Relaxed surfaces of YSc3O6 (Ia-3)

Miller indices refer to the conventional cell with roughly a = 10.1 Å. A slab's termination, or an adsorbate's site, needn't be the most stable one. Unless it was free, the lattice is the bulk crystal's, which may come from another functional.

A (111) slab (144 O, 72 Sc and 24 Y atoms), relaxed in r2SCAN with the first 80 atoms held:
240
Lattice="14.1871 0 0 7.0936 12.2864 0 0 0 31.8404" pbc="T T F"
O 14.305 1.984 13.442
O 8.753 11.192 13.442
O 19.503 11.396 13.442
O 10.523 1.738 13.791
O 3.337 2.305 13.791
O 16.074 4.807 13.784
O 7.421 8.244 13.791
O 10.313 8.249 13.784
O 16.174 11.517 13.784
O 7.303 2.173 13.976
O 5.324 4.875 13.976
O 8.653 5.238 13.976
Sc 3.331 0.124 14.296
Sc 5.32 2.823 14.296
Sc 12.414 2.823 14.296
Sc 9.082 3.196 14.296
Sc 6.878 6.268 14.296
Sc 5.536 9.339 14.296
Y 0 0 14.472
Y 7.094 0 14.472
Y 3.547 6.143 14.472
Y 10.64 6.143 14.472
Sc 15.745 2.947 14.648
Sc 14.403 6.019 14.648
Sc 12.198 9.09 14.648
Sc 8.867 9.464 14.648
Sc 15.96 9.464 14.648
Sc 17.949 12.162 14.648
O 12.627 7.048 14.968
O 15.956 7.411 14.968
O 13.978 10.113 14.968
O 5.107 0.769 15.16
O 10.968 4.038 15.16
O 13.86 4.042 15.154
O 5.207 7.479 15.16
O 17.943 9.982 15.154
O 10.758 10.549 15.154
O 1.777 0.89 15.503
O 12.527 1.094 15.503
O 6.976 10.302 15.503
O 8.753 3.001 16.338
O 5.316 3.205 16.338
O 7.211 6.08 16.338
O 7.421 0.053 16.687
O 10.313 0.058 16.68
O 1.987 3.326 16.68
O 3.429 5.833 16.687
O 10.431 6.4 16.687
O 8.981 8.903 16.68
O 14.397 6.269 16.872
O 12.418 8.97 16.872
O 15.747 9.333 16.872
Sc 5.536 1.148 17.192
Sc 10.425 4.22 17.192
Sc 5.32 6.918 17.192
Sc 12.414 6.918 17.192
Sc 16.176 7.291 17.192
Sc 13.972 10.363 17.192
Y 7.094 4.095 17.368
Y 14.187 4.095 17.368
Y 10.64 10.239 17.368
Y 17.734 10.239 17.368
Sc 12.198 0.899 17.544
Sc 1.773 1.273 17.544
Sc 8.867 1.273 17.544
Sc 3.762 3.971 17.544
Sc 8.651 7.043 17.544
Sc 7.309 10.114 17.544
O 13.978 1.922 17.864
O 19.721 11.144 17.864
O 8.863 11.507 17.864
O 3.756 1.791 18.05
O 10.758 2.358 18.05
O 6.766 8.138 18.05
O 12.2 4.865 18.056
O 18.061 8.133 18.056
O 12.3 11.575 18.056
O 6.976 2.111 18.399
O 8.871 4.986 18.399
O 5.434 5.19 18.399
O 5.316 2.979 7.723
O 8.949 3.115 7.723
O 7.015 6.193 7.723
O 7.371 0.04 8.066
O 3.443 5.882 8.066
O 10.467 6.364 8.066
O 10.444 0.105 8.159
O 1.962 3.189 8.159
O 14.34 6.323 8.166
O 8.874 8.993 8.159
O 12.493 8.992 8.166
O 15.728 9.257 8.166
Y 7.094 4.095 8.376
Sc 12.379 6.946 8.564
Sc 16.169 7.247 8.564
Sc 14.014 10.379 8.564
Sc 5.693 1.193 8.658
Sc 8.922 1.318 8.723
Sc 3.774 3.901 8.723
Y 14.293 4.167 8.662
Sc 10.308 4.333 8.658
Sc 5.28 6.76 8.658
Sc 8.585 7.068 8.723
Y 10.649 10.111 8.662
Y 17.619 10.295 8.662
Sc 12.147 0.86 9.033
Sc 1.765 1.337 9.033
O 13.885 1.925 9.047
Sc 7.369 10.089 9.033
O 19.764 11.063 9.047
O 8.912 11.585 9.047
O 3.774 1.696 9.443
O 10.832 2.42 9.443
O 12.255 4.848 9.356
O 6.675 8.17 9.443
O 18.048 8.19 9.356
O 12.258 11.536 9.356
O 7.052 2.193 9.729
O 8.763 5.011 9.729
O 5.467 5.083 9.729
O 15.856 7.092 10.565
O 12.401 7.295 10.565
O 14.305 10.186 10.565
O 14.532 4.138 10.833
O 10.505 9.918 10.833
O 17.524 10.516 10.833
O 8.983 0.719 10.907
O 3.225 4.148 10.907
O 9.073 7.42 10.907
O 12.415 0.734 11.076
O 1.521 1.167 11.076
O 7.344 10.385 11.076
Sc 13.93 2.215 11.419
Sc 12.629 5.242 11.372
Sc 17.521 8.316 11.372
Sc 12.412 11.015 11.372
Sc 19.491 10.957 11.419
Sc 9.14 11.401 11.419
Y 3.57 2.077 11.584
Y 10.604 2.053 11.584
Y 7.107 8.157 11.584
Y 14.187 8.191 11.595
Sc 7.337 1.946 11.736
Sc 5.11 4.959 11.736
Sc 8.833 5.381 11.736
Sc 16.002 5.359 11.748
Sc 10.827 8.035 11.748
Sc 15.732 11.179 11.748
O 5.537 2.935 12.096
O 8.877 3.327 12.096
O 6.867 6.024 12.096
O 10.852 5.871 12.249
O 17.864 6.462 12.249
O 13.846 12.239 12.249
O 12.325 3.369 12.259
O 19.294 8.989 12.259
O 10.942 12.215 12.259
O 14.071 6.191 12.597
O 15.977 9.091 12.597
O 12.513 9.291 12.597
O 15.862 7.091 19.244
O 12.397 7.291 19.244
O 14.303 10.191 19.244
O 8.956 0.726 19.581
O 14.528 4.143 19.591
O 3.245 4.167 19.581
O 9.08 7.393 19.581
O 10.511 9.92 19.591
O 17.522 10.51 19.591
O 12.404 0.768 19.744
O 1.557 1.16 19.744
O 7.32 10.358 19.744
Sc 13.943 2.149 20.105
Sc 12.642 5.203 20.093
Sc 17.547 8.347 20.093
Sc 12.372 11.023 20.093
Sc 19.541 11.001 20.105
Sc 9.077 11.423 20.105
Y 14.187 8.191 20.245
Y 3.524 2.019 20.256
Y 10.677 2.042 20.256
Y 7.08 8.225 20.256
Sc 7.35 1.881 20.421
Sc 5.047 4.98 20.421
Sc 8.883 5.425 20.421
Sc 15.962 5.367 20.468
Sc 10.854 8.066 20.468
Sc 15.745 11.14 20.468
O 5.572 2.928 20.764
O 8.865 3.362 20.764
O 6.843 5.997 20.764
O 12.298 3.377 20.934
O 19.301 8.962 20.934
O 10.962 12.234 20.934
O 10.85 5.866 21.007
O 17.869 6.463 21.007
O 13.842 12.243 21.007
O 14.07 6.196 21.275
O 15.973 9.086 21.275
O 12.518 9.29 21.275
O 14.229 1.903 22.112
O 8.721 11.299 22.112
O 19.612 11.371 22.112
O 10.449 1.675 22.398
O 3.32 2.4 22.398
O 7.512 8.211 22.398
O 16.116 4.846 22.484
O 10.326 8.192 22.484
O 16.119 11.534 22.484
O 7.395 2.17 22.794
Sc 5.329 2.758 22.807
Sc 9.134 3.236 22.807
O 5.275 4.797 22.794
O 8.61 5.319 22.794
Sc 6.818 6.293 22.807
Sc 3.32 0.195 23.118
Sc 12.358 2.778 23.118
Sc 5.602 9.314 23.118
Sc 15.588 2.902 23.182
Y 10.755 6.087 23.178
Y 17.725 6.271 23.178
Sc 8.907 9.622 23.182
Sc 18.067 12.048 23.182
Y 14.081 12.215 23.178
Sc 14.361 6.002 23.276
Sc 12.205 9.135 23.276
Sc 15.996 9.435 23.276
Y 0 0 23.465
O 5.131 0.907 23.681
O 10.836 3.99 23.681
O 12.646 7.124 23.674
O 5.313 7.389 23.681
O 15.881 7.39 23.674
O 14.034 10.059 23.674
O 13.909 4.055 23.775
O 17.908 10.018 23.775
O 10.744 10.499 23.775
O 12.331 0.981 24.117
O 1.777 1.117 24.117
O 7.172 10.189 24.117
